Relaxed surfaces of CoGe2 (Fm-3m)

Miller indices refer to the conventional cell with roughly a = 5.6 Å. A slab's termination, or an adsorbate's site, needn't be the most stable one. Unless it was free, the lattice is the bulk crystal's, which may come from another functional.

A (111) slab (5 Co and 10 Ge atoms), relaxed in r2SCAN:
15
Lattice="3.9603 0 0 -1.9802 3.4297 0 0 0 28.5711" pbc="T T F"
Ge 1.98 1.143 7.075
Co 0 0 7.843
Ge 0 2.286 8.625
Ge 0 0 10.236
Co 0 2.286 11.066
Ge 1.98 1.143 11.854
Ge 0 2.286 13.494
Co 1.98 1.143 14.286
Ge 0 0 15.077
Ge 1.98 1.143 16.717
Co 0 0 17.505
Ge 0 2.286 18.335
Ge 0 0 19.946
Co 0 2.286 20.728
Ge 1.98 1.143 21.497

A (331) slab (10 Co and 20 Ge atoms), relaxed in r2SCAN:
30
Lattice="3.9603 0 0 1.9802 8.6313 0 0 0 26.2265" pbc="T T F"
Ge 1.98 1.358 7.129
Co 1.98 8.6 7.437
Ge 3.96 7.279 7.701
Ge 3.96 4.514 8.279
Co 1.98 3.217 8.603
Ge 3.96 1.814 8.928
Ge 1.98 7.691 9.601
Co 3.96 6.346 9.943
Ge 1.98 4.997 10.215
Ge 1.98 2.274 10.849
Co 3.96 0.915 11.166
Ge 3.96 8.198 11.507
Ge 3.96 5.436 12.174
Co 1.98 4.078 12.473
Ge 3.96 2.73 12.786
Ge 1.98 8.627 13.44
Co 3.96 7.279 13.754
Ge 1.98 5.921 14.052
Ge 1.98 3.159 14.72
Co 3.96 1.81 15.061
Ge 1.98 0.452 15.378
Ge 3.96 6.359 16.011
Co 1.98 5.011 16.283
Ge 3.96 3.666 16.625
Ge 3.96 0.912 17.299
Co 3.96 8.14 17.624
Ge 1.98 6.843 17.948
Ge 1.98 4.078 18.525
Co 3.96 2.757 18.79
Ge 1.98 1.368 19.098

A (110) slab (16 Co and 32 Ge atoms), relaxed in r2SCAN:
48
Lattice="3.9603 0 0 0 11.2014 0 0 0 29.8612" pbc="T T F"
Ge 1.98 4.235 7.158
Co 0 5.601 7.188
Ge 1.98 6.967 7.158
Ge 0 1.425 8.954
Co 1.98 2.742 9.002
Ge 0 4.174 9.045
Ge 0 7.027 9.045
Co 1.98 8.46 9.002
Ge 0 9.777 8.954
Co 0 0 10.943
Ge 1.98 1.379 10.968
Ge 1.98 4.194 10.972
Co 0 5.601 10.994
Ge 1.98 7.008 10.972
Ge 1.98 9.822 10.968
Ge 0 1.409 12.934
Co 1.98 2.8 12.941
Co 1.98 8.402 12.941
Ge 0 9.792 12.934
Ge 0 4.196 12.974
Ge 0 7.006 12.974
Co 0 0 14.887
Ge 1.98 1.396 14.926
Ge 1.98 4.205 14.935
Ge 1.98 6.997 14.935
Ge 1.98 9.805 14.926
Co 0 5.601 14.974
Ge 0 1.405 16.887
Co 1.98 2.801 16.921
Ge 0 4.191 16.927
Ge 0 7.01 16.927
Co 1.98 8.4 16.921
Ge 0 9.796 16.887
Co 0 0 18.867
Ge 1.98 1.407 18.89
Ge 1.98 4.221 18.894
Co 0 5.601 18.918
Ge 1.98 6.98 18.894
Ge 1.98 9.794 18.89
Ge 0 1.426 20.816
Ge 0 9.775 20.816
Co 1.98 2.859 20.859
Ge 0 4.176 20.908
Ge 0 7.025 20.908
Co 1.98 8.342 20.859
Co 0 0 22.674
Ge 1.98 1.366 22.704
Ge 1.98 9.835 22.704
